Relaxed point defects in Y2TiSnO7 (Imma)

Each is one defect in a periodic cell, named by the atoms that it adds and removes. Nearby atoms may have rearranged, and its site needn't be the most stable one. Unless it was free, the lattice is the bulk crystal's, which may come from another functional.

One O vacancy (O55Sn8Ti8Y16), relaxed in r2SCAN:
87
Lattice="7.227 7.2628 0 14.454 0 0 14.454 14.5257 -10.2552" pbc="T T T"
Y 28.908 18.311 -10.164
Y 21.681 21.634 -10.164
O 17.923 16.341 -9.636
O 25.439 16.341 -9.636
O 28.908 16.341 -9.055
O 16.591 14.207 -9.005
O 26.771 14.207 -9.005
O 19.468 14.294 -8.987
O 23.894 14.294 -8.987
O 19.468 18.388 -8.987
O 23.894 18.388 -8.987
O 26.771 18.476 -9.005
O 31.045 18.476 -9.005
O 21.681 16.341 -8.938
O 14.454 12.63 -8.659
O 21.681 12.79 -8.659
Y 16.367 16.341 -7.878
Y 26.995 16.341 -7.878
Sn 12.628 12.671 -7.693
Sn 16.28 12.671 -7.693
Sn 19.855 12.749 -7.693
Sn 23.507 12.749 -7.693
Y 19.955 16.341 -7.556
Y 23.407 16.341 -7.556
O 18.067 12.71 -6.706
O 25.294 12.71 -6.706
O 20.243 11.132 -6.481
O 23.119 11.132 -6.481
O 15.892 14.288 -6.481
O 27.469 14.288 -6.481
O 13 11.142 -6.413
O 15.908 11.142 -6.413
O 20.227 14.278 -6.413
O 23.135 14.278 -6.413
O 18.049 16.341 -6.448
O 25.313 16.341 -6.448
O 14.454 9.079 -5.887
O 21.681 9.079 -5.557
Ti 21.681 10.913 -5.176
Ti 14.454 14.507 -5.176
Ti 14.454 7.245 -5.099
Y 10.749 7.278 -5.1
Y 18.159 7.278 -5.1
Ti 14.454 10.912 -5.099
Y 18.159 10.879 -5.1
Y 25.203 10.879 -5.1
O 14.454 12.672 -4.411
O 21.681 12.748 -4.411
O 8.737 7.412 -3.896
O 20.17 7.412 -3.896
O 12.948 7.541 -3.869
O 15.96 7.541 -3.869
O 12.948 10.616 -3.869
O 15.96 10.616 -3.869
O 20.17 10.746 -3.896
O 23.191 10.746 -3.896
O 10.84 5.447 -3.839
O 18.067 5.447 -3.839
O 10.722 9.079 -3.465
O 18.186 9.079 -3.465
Y 9.034 5.449 -2.582
Y 12.647 5.446 -2.582
Y 16.261 5.446 -2.582
Y 19.874 5.449 -2.582
Sn 12.586 9.079 -2.585
Sn 16.322 9.079 -2.585
Sn 20.143 9.079 -2.611
Sn 23.218 9.079 -2.611
O 14.454 9.079 -1.649
O 5.059 3.352 -1.278
O 9.395 3.352 -1.278
O 12.482 3.365 -1.257
O 16.426 3.365 -1.257
O 7.227 5.377 -1.303
O 14.454 5.518 -1.303
O 9.199 7.529 -1.257
O 12.286 7.542 -1.278
O 16.622 7.542 -1.278
O 19.709 7.529 -1.257
O 10.84 5.447 -0.818
O 18.067 5.447 -0.818
Ti 10.875 3.632 -0.055
Ti 18.033 3.632 -0.055
Ti 10.806 7.262 -0.055
Ti 18.102 7.262 -0.055
Y 7.227 0.055 -0.033
Y 7.227 3.576 -0.033
